Relaxed structures from a DFT study of these cases:
- a Ge dangling bond (backed by two Ge and one O) near the interface of Al2O3 on Ge(001)
- a Ge dangling bond (backed by two Ge and one O) with P in place of the Ge near the interface of Al2O3 on Ge(001)

They can include metastable forms and reference structures, such as a clean host or a free molecule. Learned potentials proposed many of the starting structures, and made any amorphous part.

A periodic cell (Al52Ge95H3O90P, charge -2), relaxed in HSE06:
241
Lattice="11.3521 0 0 0 11.3521 0 0.9681 0.4424 29.8057" pbc="T T T"
O 8.539 8.748 0.074
Ge 2.054 1.965 0.547
Ge 4.381 4.242 0.494
Ge 5.007 10.572 0.465
Ge 7.471 1.433 0.685
Ge 10.6 4.891 0.765
Ge 1.078 6.561 0.812
Ge 7.469 7.465 0.815
Ge 9.88 9.717 0.863
Ge 3.347 0.331 1.924
Ge 5.971 2.95 1.929
Ge 0.309 3.054 1.957
Ge 3.072 5.757 1.976
Ge 5.848 8.808 2.002
Ge 8.841 5.875 2.112
Ge 0.238 8.491 2.084
Ge 8.783 0.084 2.188
Ge 1.751 10.139 3.248
Ge 10.285 1.572 3.413
Ge 7.334 4.428 3.387
Ge 4.472 7.273 3.356
Ge 4.636 1.616 3.526
Ge 1.758 4.334 3.501
Ge 10.184 7.249 3.64
Ge 7.345 10.026 3.56
Ge 0.361 0.154 4.81
Ge 8.798 2.997 4.807
Ge 5.933 5.873 4.809
Ge 3.087 8.704 4.791
Ge 5.984 0.151 4.938
Ge 3.163 2.969 4.938
Ge 0.304 5.768 4.909
Ge 8.773 8.67 5.001
Ge 1.729 1.544 6.324
Ge 7.417 1.59 6.305
Ge 10.203 4.376 6.304
Ge 4.558 4.453 6.293
Ge 7.341 7.223 6.338
Ge 1.698 7.268 6.268
Ge 4.517 10.078 6.282
Ge 10.254 10.128 6.289
Ge 3.137 0.132 7.742
Ge 8.839 0.181 7.727
Ge 0.275 2.967 7.725
Ge 5.975 3.017 7.704
Ge 8.789 5.804 7.73
Ge 3.119 5.854 7.704
Ge 0.284 8.672 7.705
Ge 5.931 8.674 7.723
Ge 4.558 1.589 9.143
Ge 1.696 4.418 9.138
Ge 10.224 7.239 9.139
Ge 4.514 7.266 9.14
Ge 1.696 10.082 9.137
Ge 7.388 10.098 9.126
Ge 10.232 1.569 9.186
Ge 7.376 4.4 9.164
Ge 5.928 5.839 10.533
Ge 8.801 8.664 10.547
Ge 6.003 0.193 10.568
Ge 3.082 2.963 10.571
Ge 8.802 2.993 10.581
Ge 11.648 5.837 10.596
Ge 3.086 8.664 10.552
Ge 11.661 11.492 10.582
Ge 4.475 4.446 11.943
Ge 7.369 7.226 11.942
Ge 4.512 10.113 11.905
Ge 7.43 1.582 12.047
Ge 10.244 4.371 12.007
Ge 1.696 7.296 12.044
Ge 10.236 10.074 11.979
Ge 1.672 1.554 12.07
Ge 5.928 3.076 13.333
Ge 5.934 8.7 13.268
Ge 3.095 5.842 13.44
Ge 8.83 5.83 13.362
Ge 3.119 11.44 13.436
Ge 8.954 11.533 13.444
Ge 11.589 2.959 13.533
Ge 11.622 8.714 13.494
Ge 7.377 10.101 14.631
Ge 4.593 1.568 14.73
Ge 4.544 7.34 14.746
Ge 7.47 4.34 14.794
Ge 1.524 4.57 14.901
Ge 10.263 7.149 14.861
Ge 1.71 10.096 15.001
Ge 10.148 1.645 15.141
Ge 6.415 0.536 15.96
Ge 6.254 6.08 15.966
Ge 8.603 8.553 16.047
Ge 3.01 2.916 16.067
P 11.105 5.455 16.171
Ge 7.962 2.464 16.343
Ge 2.947 8.386 16.287
Ge 0.58 0.437 16.533
O 7.435 7.27 16.676
O 2.274 6.91 16.887
O 1.759 1.895 17.047
O 6.373 3.134 17.364
O 3.727 9.435 17.432
O 9.112 9.484 17.406
H 5.939 11.534 17.354
O 3.584 3.511 17.639
O 5.781 5.837 17.695
O 8.691 2.302 18.033
Al 0.929 6.623 18.102
O 11.623 11.069 18.073
O 6.539 9.175 18.231
Al 5.23 4.211 18.355
Al 1.813 3.076 18.545
Al 6.609 7.345 18.499
Al 4.852 9.246 18.685
O 1.588 4.963 18.755
O 1.009 8.246 18.754
Al 7.039 2.402 18.942
O 11.4 2.955 18.964
Al 8.335 9.346 19.005
O 5.778 1.266 19.227
Al 11.616 9.71 19.223
O 10.705 6.141 19.284
O 8.122 7.54 19.387
Al 9.862 2.187 19.506
O 5.048 7.697 19.515
O 6.591 3.931 19.725
O 4.343 4.766 19.797
Al 11.214 4.557 19.923
O 10.025 9.144 19.86
O 4.501 10.391 19.979
O 7.708 10.644 20.076
O 2.499 2.958 20.188
Al 2.66 4.91 20.226
Al 6.046 11.308 20.244
O 8.104 1.862 20.313
Al 9.803 7.372 20.255
O 10.261 0.668 20.553
O 9.771 3.711 20.629
O 1.363 10.599 20.626
O 2.909 6.568 20.987
Al 5.59 4.418 21.097
Al 3.097 10.444 21.066
O 1.057 4.902 21.235
Al 4.476 7.453 21.172
Al 8.577 11.66 21.326
Al 8.393 3.127 21.537
Al 11.645 0.366 21.588
O 5.627 6.125 21.663
O 11.173 7.35 21.685
Al 2.713 2.368 21.833
O 8.774 6.945 21.798
Al 1.371 6.542 21.858
O 3.429 0.618 22.014
O 4.564 3.279 22.044
O 3.513 8.948 21.984
O 6.256 11.512 22.023
O 6.267 8.508 22.114
Al 7.067 6.966 22.243
O 0.975 1.826 22.297
O 7.259 4.209 22.315
O 8.799 1.684 22.535
O 8.506 10.345 22.672
Al 10.043 7.088 23.008
Al 4.882 0.571 23.059
Al 6.765 9.872 23.085
O 11.29 10.845 23.124
O 2.566 3.215 23.472
O 1.722 6.63 23.523
Al 3.865 9.03 23.733
Al 4.287 3.435 23.778
O 7.358 6.422 23.932
Al 9.769 10.232 23.935
O 5.102 10.352 23.871
Al 0.89 2.654 24.002
Al 7.104 4.567 24.064
Al 8.864 1.82 24.237
O 10.381 5.775 24.209
O 10.01 8.437 24.151
O 4.813 1.809 24.303
O 10.3 2.867 24.399
O 4.414 7.58 24.424
O 7.369 2.735 24.544
O 5.292 4.742 24.515
Al 1.054 10.884 24.525
O 2.593 9.991 24.623
Al 12.129 5.901 24.683
O 7.135 9.104 24.829
O 1.314 1.206 25.029
O 9.045 11.558 24.965
O 0.863 4.216 25.156
Al 7.628 7.448 25.344
Al 9.942 4.376 25.352
Al 4.902 6.306 25.434
O 8.162 4.683 25.633
O 11.229 10.044 25.564
Al 10.714 8.235 25.902
Al 5.176 1.454 26.037
O 12.031 6.971 26.098
Al 6.412 9.96 26.248
O 6.58 11.713 26.153
Al 7.311 3.21 26.287
Al 3.247 10.131 26.342
O 9.035 7.621 26.381
O 3.716 0.572 26.451
O 6.342 6.855 26.466
Al 2.107 1.424 26.717
O 2.751 3.082 26.669
O 3.769 5.857 26.727
Al 8.402 11.657 26.689
O 5.678 2.948 26.807
O 8.51 2.12 26.891
Al 0.897 3.821 26.929
O 10.44 4.031 27.019
O 2.752 8.501 26.963
O 4.875 9.599 26.952
O 1.691 10.966 27.214
Al 2.14 6.827 27.252
O 7.911 9.952 27.303
Al 11.263 10.549 27.409
O 11.927 2.149 27.462
Al 3.424 4.344 27.625
O 10.699 8.884 27.624
O 9.983 11.719 27.551
Al 10.131 2.253 27.741
O 1.746 5.083 27.843
Al 8.971 8.65 27.906
Al 6.388 6.819 28.273
Al 3.875 8.612 28.421
O 6.242 5.2 28.908
O 7.996 7.469 28.894
H 5.535 10.519 28.919
O 2.574 1.359 29.039
O 2.541 7.309 28.967
Al 2.127 11.038 28.981
O 5.241 7.788 29.052
H 10.997 5.036 29.197
O 11.766 10.763 29.282
O 9.59 2.574 29.405
O 3.938 3.778 29.377
O 3.285 9.915 29.441
O 7.294 0.751 29.717
